Relaxed point defects in ZnMg2S3 (Cmc21)

Each is one defect in a periodic cell, named by the atoms that it adds and removes. Nearby atoms may have rearranged, and its site needn't be the most stable one. Unless it was free, the lattice is the bulk crystal's, which may come from another functional.

Mg in place of one S atom (Mg25S35Zn12, charge -2), loosely relaxed in r2SCAN:
72
Lattice="11.8673 0 0 0 0 12.7778 5.9336 -10.2753 6.3889" pbc="T T T"
S 11.74 -1.228 2.413
S 7.726 -1.126 2.353
S 3.955 -1.154 2.462
Mg 9.698 -2.48 2.852
Mg 1.906 -2.324 3.15
Zn 5.862 -2.285 3.219
Mg 11.215 -0.751 4.881
S 9.566 -2.534 5.285
S 11.852 -5.795 5.542
S 3.959 -5.629 5.558
S 5.765 -2.295 5.562
S 1.72 -2.165 5.578
S 7.751 -5.695 5.695
Mg 13.785 -4.477 6.327
Mg 7.843 -1.166 6.283
Mg 3.747 -1.035 6.339
Mg 7.887 -8.026 6.402
Zn 11.902 -7.988 6.374
Mg 15.811 -7.941 6.378
Mg 9.851 -4.644 6.365
Zn 5.846 -4.494 6.386
S 11.896 -7.915 8.715
S 5.906 -4.483 8.738
S 7.874 -8.024 8.812
S 15.834 -7.939 8.76
S 9.952 -4.605 8.818
S 13.806 -4.544 8.797
S 3.982 -1.156 8.81
S 7.863 -1.21 8.766
S 11.88 -1.101 9.045
Zn 11.91 -5.714 9.522
Zn 5.909 -2.282 9.522
Mg 9.904 -9.068 9.574
Mg 13.892 -9.084 9.584
Mg 3.949 -5.703 9.613
Mg 7.878 -5.728 9.565
Mg 9.886 -2.292 9.611
Mg 1.984 -2.27 9.683
Zn 5.957 -8.359 10.411
S 11.934 -5.77 11.874
S 5.889 -2.354 11.883
S 13.834 -9.09 12.024
S 9.975 -8.996 12.006
S 7.878 -5.628 12.013
S 4.05 -5.783 12.065
S 1.923 -2.276 12.135
S 9.897 -2.266 12.08
Mg 16.257 -8.44 12.564
Zn 11.929 -7.97 12.726
Zn 5.928 -4.566 12.724
Mg 9.95 -4.635 12.689
Mg 7.827 -1.12 12.699
Mg 7.766 -8.048 12.753
Mg 13.898 -4.645 12.781
Mg 3.975 -1.148 12.804
Zn 11.829 -1.138 12.842
Zn 6.429 -10.229 13.378
S 16.006 -8.077 15.118
S 11.92 -7.957 15.096
S 9.958 -4.805 15.108
S 5.949 -4.456 15.106
S 13.807 -4.666 15.222
S 7.895 -7.952 15.369
Mg 13.926 -9.132 15.838
Mg 4.024 -5.758 15.88
Mg 9.933 -9.099 15.959
Zn 11.898 -5.792 15.973
Mg 7.876 -5.661 16.039
Zn 5.997 -9.139 16.107
S 13.802 -9.083 18.307
S 5.906 -9.212 18.435
S 9.97 -9.11 18.417

Mg in place of one S atom (Mg25S35Zn12, charge -4), relaxed in r2SCAN:
72
Lattice="11.8673 0 0 0 0 12.7778 5.9336 -10.2753 6.3889" pbc="T T T"
S 11.845 -1.199 2.261
S 7.801 -1.188 2.376
S 3.993 -1.154 2.48
Zn 5.928 -2.283 3.204
Mg 1.889 -2.221 3.273
Mg 9.867 -2.193 3.284
S 7.833 -5.661 5.531
S 6.114 -2.256 5.546
S 11.902 -5.871 5.612
S 4.119 -5.678 5.628
S 2.242 -2.502 5.663
S 10.083 -2.453 5.713
Mg 7.915 -8.005 6.192
Mg 8.211 -0.949 6.204
Mg 15.877 -8.024 6.288
Mg 4.086 -1.084 6.304
Mg 9.903 -4.706 6.43
Zn 5.991 -4.457 6.369
Zn 11.907 -8.044 6.51
Mg 13.9 -4.724 6.452
Zn 0.793 -0.729 6.593
S 8.18 -7.832 8.548
S 15.957 -7.891 8.665
S 5.968 -4.469 8.734
S 7.889 -1.15 8.736
S 12.077 -8.023 8.846
S 4.044 -1.167 8.788
S 9.981 -4.635 8.878
S 13.792 -4.632 8.883
S 11.935 -1.131 8.9
Zn 5.982 -2.266 9.525
Mg 9.925 -2.285 9.502
Mg 9.975 -9.066 9.606
Zn 11.882 -5.823 9.622
Mg 4.003 -5.714 9.61
Mg 7.911 -5.703 9.642
Mg 2.023 -2.309 9.602
Mg 14.303 -9.255 9.879
Zn 6.299 -8.606 9.871
Mg 16.872 -10.137 11.374
S 5.927 -2.341 11.887
S 9.715 -9.029 12.027
S 11.771 -5.688 11.968
S 3.895 -5.558 12.049
S 9.9 -2.253 11.956
S 1.974 -2.237 12.028
S 7.795 -5.7 12.07
S 13.571 -8.856 12.213
Mg 7.095 -8.342 12.493
Zn 5.891 -4.567 12.722
Mg 7.885 -1.157 12.743
Zn 11.594 -7.9 12.798
Mg 9.8 -4.542 12.789
Mg 13.731 -4.534 12.827
Mg 3.995 -1.157 12.815
Zn 11.86 -1.203 12.768
Mg 15.956 -7.954 12.867
S 5.874 -4.461 15.099
S 7.783 -8.04 15.185
S 11.756 -7.875 15.182
S 9.901 -4.566 15.245
S 13.722 -4.589 15.268
S 15.791 -7.975 15.395
Zn 5.893 -9.164 15.94
Mg 9.817 -9.113 15.928
Mg 13.736 -9.11 15.914
Mg 7.84 -5.719 15.858
Zn 11.795 -5.71 16.033
Mg 3.929 -5.641 15.989
S 5.954 -9.267 18.304
S 10.006 -9.142 18.378
S 13.781 -9.125 18.378

Mg in place of one S atom (Mg25S35Zn12, charge +3, atomic moments summing to 0.3 μB), relaxed in r2SCAN:
72
Lattice="11.8673 0 0 0 0 12.7778 5.9336 -10.2753 6.3889" pbc="T T T"
S 4.045 -1.176 2.457
S 7.936 -1.137 2.541
S 11.785 -1.063 2.488
Mg 9.866 -2.566 3.005
Mg 1.995 -2.251 3.228
Zn 5.945 -2.298 3.247
S 11.884 -5.738 5.529
S 9.952 -2.135 5.526
S 7.862 -5.592 5.626
S 5.924 -2.352 5.574
S 13.754 -9.106 5.731
S 4.02 -5.632 5.693
S 1.89 -2.172 5.68
S 5.943 -9.193 5.757
Mg 8.034 -7.912 6.287
Zn 11.833 -7.915 6.358
Mg 15.756 -7.943 6.363
Mg 9.929 -4.563 6.378
Zn 5.937 -4.522 6.436
Mg 13.829 -4.541 6.413
Mg 3.989 -1.171 6.45
Mg 7.834 -1.182 6.459
Zn 11.865 -1.269 6.58
Zn 6.029 -9.082 8.4
S 11.718 -7.818 8.697
S 7.923 -7.968 8.753
S 5.918 -4.492 8.766
S 9.952 -4.535 8.822
S 15.864 -8.113 8.936
S 13.806 -4.599 8.858
S 4.021 -1.204 8.875
S 7.847 -1.172 8.874
S 11.844 -1.063 8.853
Mg 13.589 -9.032 9.417
Mg 7.893 -5.644 9.547
Mg 9.886 -9.15 9.58
Mg 3.987 -5.68 9.634
Zn 11.863 -5.655 9.577
Mg 1.98 -2.284 9.64
Zn 5.935 -2.316 9.626
Mg 9.864 -2.264 9.665
Mg 16.075 -10.152 10.658
S 13.957 -9.157 11.918
S 11.934 -5.802 11.91
S 10.01 -9.126 12.03
S 7.824 -5.714 11.999
S 5.954 -2.37 11.968
S 4.05 -5.694 12.078
S 9.928 -2.286 12.117
S 1.924 -2.237 12.095
Mg 9.926 -4.665 12.705
Zn 11.904 -7.948 12.762
Mg 13.854 -4.572 12.808
Zn 5.949 -4.529 12.818
Mg 7.876 -1.165 12.832
Zn 11.854 -1.216 12.782
Mg 4.008 -1.146 12.781
Mg 8.127 -7.907 12.89
Mg 15.77 -7.902 12.998
S 11.941 -7.96 15.087
S 9.965 -4.823 15.147
S 5.958 -4.462 15.152
S 7.837 -8.081 15.273
S 13.795 -4.568 15.251
S 15.896 -8.014 15.393
Mg 9.968 -9.149 15.944
Zn 11.945 -5.789 15.972
Mg 7.858 -5.728 15.975
Mg 3.99 -5.623 16.028
Zn 5.934 -9.159 16.064
Mg 13.819 -9.154 16.067
S 9.996 -9.111 18.371

Mg in place of one S atom (Mg25S35Zn12, charge +1, atomic moments summing to 0.4 μB), loosely relaxed in r2SCAN:
72
Lattice="11.8673 0 0 0 0 12.7778 5.9336 -10.2753 6.3889" pbc="T T T"
S 4.028 -1.159 2.47
S 7.843 -1.177 2.469
S 11.878 -1.019 2.486
Mg 2.033 -2.345 3.184
Zn 5.937 -2.314 3.226
Mg 9.856 -2.285 3.277
S 11.866 -5.752 5.578
S 7.807 -5.64 5.648
S 3.94 -5.543 5.621
S 5.867 -2.34 5.561
S 1.761 -1.984 5.616
S 9.864 -2.301 5.709
S 5.921 -9.17 5.769
Mg 8.017 -7.939 6.328
Mg 15.671 -7.866 6.284
Zn 11.887 -7.941 6.401
Mg 9.879 -4.6 6.436
Zn 5.896 -4.512 6.417
Mg 13.751 -4.398 6.374
Mg 7.83 -1.171 6.398
Mg 3.93 -1.114 6.394
Zn 11.338 -0.689 6.687
Zn 5.864 -9.033 8.269
S 15.793 -7.978 8.747
S 11.888 -7.894 8.745
S 7.873 -8.044 8.819
S 13.79 -4.568 8.833
S 5.926 -4.502 8.759
S 4.001 -1.187 8.847
S 9.936 -4.629 8.884
S 7.836 -1.19 8.851
S 11.819 -1.074 8.953
Mg 9.977 -9.111 9.603
Mg 13.803 -9.141 9.612
Mg 3.974 -5.677 9.612
Mg 7.869 -5.694 9.626
Zn 11.884 -5.71 9.599
Mg 1.965 -2.272 9.636
Zn 5.921 -2.308 9.59
Mg 9.846 -2.314 9.66
Mg 6.666 -9.969 11.027
S 11.919 -5.775 11.941
S 5.923 -2.39 11.937
S 10.022 -9.061 12.049
S 13.857 -9.112 12.051
S 4.109 -5.869 12.061
S 7.89 -5.645 12.069
S 1.958 -2.294 12.101
S 9.944 -2.254 12.116
Zn 11.892 -1.215 12.745
Mg 16.079 -8.307 12.797
Mg 7.965 -7.955 12.822
Zn 11.966 -7.95 12.787
Mg 13.928 -4.685 12.775
Zn 5.929 -4.572 12.784
Mg 9.965 -4.598 12.818
Mg 4.009 -1.153 12.798
Mg 7.859 -1.169 12.803
S 11.876 -7.906 15.131
S 5.933 -4.481 15.132
S 13.785 -4.63 15.222
S 7.84 -8.03 15.287
S 15.914 -8.04 15.288
S 9.972 -4.594 15.264
Mg 13.816 -9.135 15.946
Zn 5.93 -9.146 16.03
Mg 9.937 -9.132 15.957
Mg 3.987 -5.686 15.957
Mg 7.892 -5.666 15.978
Zn 11.868 -5.745 16.015
S 9.995 -9.112 18.408
S 13.74 -9.13 18.393

Mg in place of one S atom (Mg25S35Zn12, charge -1, atomic moments summing to 0.3 μB), loosely relaxed in r2SCAN:
72
Lattice="11.8673 0 0 0 0 12.7778 5.9336 -10.2753 6.3889" pbc="T T T"
S 3.996 -1.148 2.433
S 7.771 -1.137 2.383
S 11.802 -1.131 2.453
Mg 9.774 -2.394 2.991
Mg 1.962 -2.346 3.071
Zn 5.89 -2.288 3.192
Mg 11.613 -0.721 4.985
S 9.799 -2.356 5.428
S 11.85 -5.787 5.529
S 5.858 -2.322 5.535
S 1.82 -2.187 5.513
S 7.8 -5.662 5.64
S 3.974 -5.632 5.557
S 5.907 -9.185 5.728
Mg 9.879 -4.579 6.342
Mg 13.787 -4.492 6.307
Mg 7.887 -1.161 6.298
Mg 3.854 -1.113 6.32
Mg 7.902 -7.978 6.41
Zn 11.872 -7.98 6.353
Mg 15.779 -7.937 6.366
Zn 5.882 -4.514 6.362
S 11.853 -7.915 8.697
S 5.897 -4.482 8.713
S 7.834 -7.989 8.824
S 15.784 -7.925 8.76
S 9.935 -4.585 8.805
S 13.758 -4.544 8.783
S 3.973 -1.173 8.8
S 7.851 -1.197 8.774
S 11.87 -1.082 9.202
Zn 11.863 -5.723 9.52
Zn 5.91 -2.284 9.517
Mg 9.873 -9.08 9.558
Mg 13.826 -9.091 9.574
Mg 3.918 -5.663 9.57
Mg 7.876 -5.688 9.552
Mg 9.849 -2.297 9.642
Mg 1.997 -2.295 9.71
Zn 5.831 -8.546 10.148
S 11.889 -5.79 11.871
S 5.907 -2.372 11.876
S 9.955 -9.061 11.997
S 13.823 -9.092 12.014
S 4.051 -5.809 12.02
S 7.833 -5.712 12.007
S 9.905 -2.286 12.108
S 1.93 -2.305 12.163
Mg 16.189 -8.362 12.517
Mg 7.748 -8.133 12.65
Zn 11.898 -7.979 12.726
Mg 9.901 -4.659 12.726
Zn 5.914 -4.575 12.72
Mg 7.84 -1.135 12.726
Mg 13.876 -4.691 12.762
Mg 3.99 -1.151 12.778
Zn 11.838 -1.147 12.849
Zn 6.341 -10.169 13.665
S 15.98 -8.08 15.113
S 11.88 -7.955 15.085
S 5.927 -4.465 15.085
S 9.937 -4.727 15.156
S 13.784 -4.695 15.196
S 7.835 -8.004 15.283
Mg 9.899 -9.112 15.938
Mg 13.886 -9.124 15.852
Mg 4.004 -5.755 15.879
Zn 11.859 -5.791 15.965
Mg 7.857 -5.689 15.973
Zn 5.936 -9.076 16.216
S 13.779 -9.093 18.32
S 9.94 -9.106 18.395

Mg in place of one S atom (Mg25S35Zn12, charge -3, atomic moments summing to 0.3 μB), relaxed in r2SCAN:
72
Lattice="11.8673 0 0 0 0 12.7778 5.9336 -10.2753 6.3889" pbc="T T T"
S 11.741 -1.308 2.358
S 3.942 -1.14 2.429
S 7.721 -1.147 2.395
Mg 9.702 -2.458 2.955
Mg 1.921 -2.393 3.049
Zn 5.825 -2.262 3.269
Mg 11.486 -0.849 4.941
S 1.733 -2.403 5.443
S 9.613 -2.448 5.379
S 11.825 -5.83 5.532
S 3.998 -5.685 5.607
S 5.654 -2.208 5.595
S 7.74 -5.618 5.66
Mg 7.899 -7.971 6.319
Mg 13.8 -4.602 6.338
Mg 7.778 -1.143 6.288
Zn 11.888 -8.007 6.385
Mg 15.85 -7.995 6.433
Mg 9.852 -4.616 6.359
Zn 5.831 -4.41 6.376
Mg 3.412 -0.864 6.354
S 7.939 -7.962 8.71
S 11.917 -7.924 8.72
S 5.905 -4.48 8.731
S 15.894 -8.006 8.817
S 9.95 -4.596 8.812
S 13.817 -4.588 8.806
S 3.949 -1.165 8.795
S 7.819 -1.203 8.776
S 11.857 -1.103 9.008
Zn 11.892 -5.72 9.524
Zn 5.868 -2.287 9.523
Mg 9.89 -9.05 9.554
Mg 13.914 -9.093 9.603
Mg 3.981 -5.751 9.607
Mg 7.873 -5.728 9.571
Mg 1.951 -2.282 9.643
Mg 9.867 -2.276 9.584
Zn 6.147 -8.559 10.514
S 11.936 -5.744 11.873
S 5.878 -2.349 11.891
S 13.913 -9.073 12.041
S 10.042 -8.909 11.968
S 7.909 -5.547 12.016
S 9.887 -2.243 12.047
S 4.065 -5.782 12.054
S 1.929 -2.284 12.1
Mg 16.349 -8.427 12.662
Mg 7.793 -7.984 12.671
Zn 11.999 -7.958 12.706
Mg 13.92 -4.651 12.739
Zn 5.923 -4.567 12.73
Mg 9.977 -4.583 12.719
Mg 7.819 -1.147 12.739
Zn 11.833 -1.154 12.813
Mg 3.96 -1.131 12.774
Zn 6.555 -10.096 13.385
S 11.889 -7.969 15.087
S 9.931 -4.779 15.141
S 5.897 -4.431 15.117
S 15.912 -8.06 15.227
S 13.794 -4.733 15.167
S 7.851 -7.94 15.366
Mg 9.885 -9.109 15.915
Mg 13.865 -9.139 15.906
Mg 3.997 -5.758 15.934
Zn 11.873 -5.81 15.962
Mg 7.828 -5.648 16.01
Zn 5.937 -9.145 16.079
S 5.931 -9.227 18.415
S 9.97 -9.105 18.374
S 13.803 -9.104 18.371

Zn in place of one S atom (Mg24S35Zn13, charge +4), relaxed in r2SCAN:
72
Lattice="11.8673 0 0 0 0 12.7778 5.9336 -10.2753 6.3889" pbc="T T T"
S 4.031 -1.176 2.445
S 7.904 -1.136 2.467
S 11.866 -0.905 2.667
Zn 5.981 -2.279 3.195
Mg 9.888 -2.286 3.298
Mg 2.009 -2.243 3.274
Mg 15.779 -7.877 5.323
Mg 8.025 -7.924 5.354
S 5.973 -2.312 5.522
S 11.919 -5.772 5.554
S 4.06 -5.547 5.625
S 13.797 -9.13 5.676
S 7.879 -5.583 5.653
S 1.943 -2.221 5.713
S 9.996 -2.217 5.743
Zn 11.922 -7.916 6.397
Mg 9.972 -4.581 6.386
Mg 13.845 -4.569 6.411
Zn 5.974 -4.467 6.384
Mg 4.024 -1.159 6.395
Mg 7.905 -1.128 6.384
Zn 11.921 -1.247 6.579
Zn 17.173 -9.544 7.658
S 11.95 -7.874 8.738
S 5.938 -4.482 8.726
S 13.845 -4.664 8.843
S 10.019 -4.641 8.83
S 4.08 -1.161 8.814
S 7.858 -1.192 8.814
S 16.084 -8.094 9.017
S 11.94 -1.129 8.968
Mg 9.87 -2.31 9.508
Mg 13.881 -9.089 9.585
Mg 4.031 -5.668 9.632
Mg 2.145 -2.369 9.553
Zn 5.944 -2.292 9.581
Zn 11.933 -5.717 9.65
Mg 10.395 -9.327 9.764
Mg 7.929 -5.178 9.793
Zn 17.275 -9.441 10.444
Zn 11.93 -1.321 11.809
S 5.978 -2.374 11.914
S 13.833 -9.068 12.043
S 11.907 -5.779 11.957
S 2.055 -2.282 11.998
S 9.918 -2.285 11.979
S 9.96 -9.073 12.084
S 4.053 -5.69 12.072
S 7.89 -5.678 12.115
S 5.94 -9.172 12.55
Zn 11.919 -7.944 12.795
Mg 9.989 -4.586 12.83
Mg 13.855 -4.593 12.783
Zn 5.939 -4.522 12.789
Mg 7.891 -1.174 12.801
Mg 4.063 -1.142 12.778
Mg 8.019 -7.934 12.956
Mg 15.728 -7.903 12.998
S 11.911 -7.86 15.119
S 5.966 -4.429 15.103
S 13.762 -4.511 15.216
S 10.019 -4.552 15.255
S 7.92 -7.968 15.483
S 15.829 -7.947 15.496
Zn 5.928 -9.137 15.602
Mg 10.083 -9.168 15.976
Mg 13.703 -9.206 16.004
Zn 11.914 -5.701 16.01
Mg 7.928 -5.492 15.982
Mg 3.975 -5.448 15.967
S 5.966 -9.236 18.345
S 10.049 -9.109 18.43

Zn in place of one S atom (Mg24S35Zn13, charge -2), loosely relaxed in r2SCAN:
72
Lattice="11.8673 0 0 0 0 12.7778 5.9336 -10.2753 6.3889" pbc="T T T"
S 7.838 -1.18 2.417
S 11.802 -1.193 2.417
S 3.986 -1.19 2.465
Mg 9.836 -2.422 3.172
Zn 5.922 -2.291 3.194
Mg 1.91 -2.285 3.258
Zn 10.821 -0.035 4.552
S 4.008 -5.632 5.524
S 5.933 -2.345 5.541
S 11.88 -5.833 5.577
S 7.804 -5.741 5.626
S 9.872 -2.42 5.601
S 1.936 -2.247 5.69
Mg 15.82 -7.95 6.285
Mg 7.95 -1.172 6.319
Mg 7.859 -8.049 6.422
Zn 11.897 -8.021 6.413
Mg 9.87 -4.671 6.39
Mg 13.83 -4.559 6.381
Zn 5.92 -4.545 6.362
Mg 3.964 -1.136 6.363
Zn 0.386 -0.428 6.567
S 15.784 -7.805 8.654
S 5.932 -4.487 8.726
S 7.864 -8.033 8.838
S 11.932 -7.989 8.765
S 13.749 -4.551 8.839
S 4.014 -1.179 8.837
S 7.866 -1.21 8.798
S 9.946 -4.662 8.851
S 11.86 -1.1 8.857
Mg 9.908 -9.113 9.592
Mg 14.016 -9.129 9.643
Zn 11.887 -5.785 9.572
Mg 7.881 -5.732 9.616
Mg 3.93 -5.619 9.612
Mg 1.95 -2.252 9.624
Zn 5.938 -2.299 9.562
Mg 9.91 -2.323 9.568
Zn 5.846 -8.11 10.295
S 11.873 -5.795 11.929
S 5.928 -2.348 11.919
S 9.892 -9.07 12.036
S 9.935 -2.279 12.031
S 13.783 -9.065 12.087
S 3.976 -5.661 12.071
S 7.875 -5.658 12.065
S 1.909 -2.237 12.076
Mg 16.15 -8.187 12.518
Mg 7.597 -8.145 12.623
Zn 5.933 -4.559 12.738
Zn 11.837 -7.987 12.784
Mg 9.922 -4.606 12.781
Mg 13.802 -4.575 12.801
Mg 3.973 -1.162 12.796
Mg 7.897 -1.152 12.751
Zn 11.827 -1.141 12.872
S 15.959 -8.066 15.079
S 11.871 -7.946 15.144
S 5.941 -4.477 15.103
S 7.835 -8.061 15.19
S 9.932 -4.734 15.22
S 13.771 -4.623 15.242
Mg 13.885 -9.136 15.851
Mg 7.849 -5.764 15.949
Mg 3.987 -5.736 15.851
Zn 5.95 -9.188 16.013
Mg 9.889 -9.119 15.959
Zn 11.879 -5.774 16.008
S 13.791 -9.118 18.321
S 5.908 -9.236 18.355
S 9.943 -9.111 18.422

Zn in place of one S atom (Mg24S35Zn13, charge -4), relaxed in r2SCAN:
72
Lattice="11.8673 0 0 0 0 12.7778 5.9336 -10.2753 6.3889" pbc="T T T"
S 12.036 -1.095 2.147
S 4.114 -1.186 2.466
S 7.99 -1.122 2.468
Mg 1.997 -2.224 3.226
Zn 6.102 -2.236 3.251
Mg 10.173 -1.756 3.601
S 7.79 -5.781 5.55
S 11.92 -5.896 5.589
S 4.097 -5.586 5.605
S 6.199 -2.228 5.587
S 2.144 -2.39 5.658
S 10.067 -2.658 5.868
Mg 15.838 -7.967 6.169
Mg 7.845 -8.091 6.302
Mg 4.118 -1.128 6.312
Zn 12.061 -1.046 6.348
Mg 8.483 -0.834 6.271
Mg 13.861 -4.651 6.416
Zn 6.024 -4.43 6.362
Zn 11.907 -8.051 6.51
Mg 9.864 -4.898 6.468
S 15.949 -7.861 8.548
S 8.017 -7.985 8.684
S 5.977 -4.455 8.742
S 12.047 -8.022 8.834
S 4.082 -1.17 8.797
S 7.935 -1.119 8.754
S 11.932 -1.147 8.825
S 9.931 -4.73 8.911
S 13.778 -4.638 8.859
Mg 2.031 -2.304 9.535
Mg 9.938 -2.338 9.457
Zn 6.04 -2.247 9.54
Mg 9.988 -9.099 9.589
Zn 11.87 -5.847 9.623
Mg 4.006 -5.711 9.579
Zn 6.064 -9.035 9.687
Mg 7.858 -5.774 9.661
Mg 14.532 -9.223 10.006
Zn 16.803 -9.691 11.607
S 6.008 -2.315 11.913
S 9.914 -2.299 11.929
S 9.65 -9.087 12.012
S 11.747 -5.705 11.979
S 3.92 -5.521 12.042
S 2.002 -2.241 11.966
S 7.762 -5.774 12.09
S 13.478 -8.848 12.221
Mg 7.079 -8.45 12.459
Zn 5.924 -4.53 12.745
Zn 11.865 -1.225 12.663
Zn 11.502 -7.911 12.804
Mg 9.775 -4.566 12.843
Mg 13.723 -4.528 12.794
Mg 4.029 -1.17 12.795
Mg 7.976 -1.133 12.823
Mg 15.742 -7.883 12.901
S 7.75 -8.045 15.098
S 5.944 -4.42 15.114
S 11.705 -7.853 15.177
S 13.741 -4.58 15.238
S 9.923 -4.44 15.291
S 15.79 -7.93 15.402
Zn 5.886 -9.191 15.888
Mg 9.774 -9.116 15.928
Mg 13.71 -9.082 15.897
Mg 7.907 -5.707 15.861
Zn 11.756 -5.659 16.006
Mg 3.973 -5.58 15.967
S 5.911 -9.281 18.24
S 9.959 -9.134 18.393
S 13.762 -9.136 18.352

Zn in place of one S atom (Mg24S35Zn13, charge +3, atomic moments summing to 0.2 μB), relaxed in r2SCAN:
72
Lattice="11.8673 0 0 0 0 12.7778 5.9336 -10.2753 6.3889" pbc="T T T"
S 4.035 -1.093 2.491
S 7.905 -1.143 2.476
S 11.905 -0.882 2.672
Zn 5.966 -2.231 3.216
Mg 2.031 -2.219 3.27
Mg 9.918 -2.247 3.287
Mg 15.781 -7.893 5.348
Mg 8.038 -7.919 5.402
S 5.975 -2.327 5.545
S 11.914 -5.77 5.55
S 4.066 -5.552 5.62
S 7.883 -5.57 5.636
S 1.945 -2.227 5.72
S 9.993 -2.237 5.738
Zn 11.91 -7.91 6.426
Mg 9.973 -4.589 6.418
Mg 13.849 -4.575 6.409
Zn 5.975 -4.478 6.428
Mg 4.031 -1.138 6.375
Mg 7.91 -1.135 6.391
Zn 11.906 -1.248 6.562
Zn 5.497 -9.393 7.737
S 11.887 -7.917 8.759
S 13.85 -4.67 8.842
S 6.021 -4.541 8.762
S 4.102 -1.203 8.807
S 7.855 -1.189 8.822
S 9.976 -4.701 8.856
S 16.046 -8.087 9.044
S 11.897 -1.155 8.969
Mg 2.128 -2.363 9.54
Mg 9.812 -2.384 9.549
Mg 9.923 -9.053 9.633
Mg 13.826 -9.115 9.626
Mg 7.939 -5.771 9.644
Mg 4.055 -5.668 9.623
Zn 11.926 -5.747 9.615
Zn 5.983 -2.348 9.598
Zn 5.727 -9.243 10.36
S 11.909 -5.766 11.941
S 5.97 -2.347 11.932
Zn 11.92 -1.311 11.87
S 2.054 -2.274 11.994
S 9.913 -2.278 12.003
S 9.966 -9.063 12.072
S 13.824 -9.068 12.079
S 4.056 -5.671 12.078
S 7.882 -5.681 12.087
S 5.961 -9.173 12.554
Zn 11.901 -7.933 12.775
Mg 9.966 -4.595 12.795
Mg 13.851 -4.587 12.785
Zn 5.965 -4.506 12.767
Mg 7.892 -1.151 12.815
Mg 4.053 -1.137 12.827
Mg 8.037 -7.921 12.961
Mg 15.748 -7.906 12.967
S 11.892 -7.853 15.114
S 5.962 -4.392 15.095
S 10.02 -4.532 15.235
S 13.772 -4.503 15.222
S 7.925 -7.971 15.493
S 15.841 -7.95 15.489
Zn 5.941 -9.155 15.568
Mg 10.078 -9.199 15.966
Mg 13.701 -9.191 15.986
Zn 11.904 -5.689 16
Mg 3.992 -5.454 15.957
Mg 7.925 -5.477 15.968
S 5.977 -9.229 18.36
S 10.058 -9.12 18.417
S 13.775 -9.115 18.437

Zn in place of one S atom (Mg24S35Zn13, charge -1, atomic moments summing to 0.4 μB), loosely relaxed in r2SCAN:
72
Lattice="11.8673 0 0 0 0 12.7778 5.9336 -10.2753 6.3889" pbc="T T T"
S 7.851 -1.163 2.425
S 3.997 -1.194 2.467
S 11.851 -1.047 2.547
Zn 5.936 -2.294 3.191
Mg 9.886 -2.322 3.214
Mg 1.938 -2.308 3.255
S 4.058 -5.7 5.516
S 6.012 -2.366 5.535
S 11.865 -5.828 5.555
S 7.855 -5.708 5.601
S 10.001 -2.283 5.642
S 2.094 -2.418 5.694
Mg 15.818 -7.994 6.288
Zn 5.947 -4.564 6.342
Mg 7.987 -1.161 6.34
Mg 7.859 -8.01 6.408
Zn 11.837 -8.013 6.376
Mg 13.87 -4.703 6.399
Mg 9.904 -4.586 6.367
Mg 4.051 -1.193 6.381
Zn 0.557 -0.872 6.648
S 11.815 -7.955 8.729
S 15.686 -7.802 8.675
S 5.914 -4.48 8.708
S 7.792 -7.983 8.839
S 9.928 -4.607 8.835
S 13.698 -4.548 8.843
S 7.88 -1.194 8.809
S 4.017 -1.193 8.85
S 11.906 -1.114 8.896
Mg 9.833 -9.125 9.578
Mg 13.832 -9.102 9.574
Zn 11.83 -5.769 9.572
Mg 7.879 -5.677 9.598
Mg 3.889 -5.566 9.57
Zn 5.956 -2.293 9.566
Mg 9.917 -2.297 9.614
Mg 1.982 -2.274 9.695
Zn 5.712 -8.09 10.101
Zn 17.261 -10.167 11.23
S 11.828 -5.798 11.922
S 5.946 -2.358 11.92
S 9.887 -9.135 12.02
S 13.729 -9.083 12.018
S 7.825 -5.751 12.049
S 3.962 -5.614 12.02
S 9.966 -2.268 12.084
S 1.891 -2.239 12.141
Mg 15.937 -8.053 12.471
Mg 7.601 -8.28 12.585
Zn 5.943 -4.561 12.744
Zn 11.793 -7.982 12.766
Mg 9.862 -4.625 12.785
Mg 13.761 -4.589 12.803
Mg 3.984 -1.173 12.801
Mg 7.904 -1.145 12.755
Zn 11.844 -1.091 12.951
S 15.945 -8.076 15.024
S 7.799 -8.068 15.127
S 11.841 -7.946 15.119
S 5.933 -4.479 15.095
S 9.927 -4.65 15.229
S 13.756 -4.639 15.237
Mg 3.983 -5.747 15.842
Mg 9.857 -9.125 15.938
Mg 13.862 -9.117 15.857
Mg 7.858 -5.752 15.917
Zn 5.935 -9.176 15.998
Zn 11.844 -5.769 15.984
S 5.915 -9.225 18.349
S 13.763 -9.106 18.328
S 9.907 -9.126 18.402
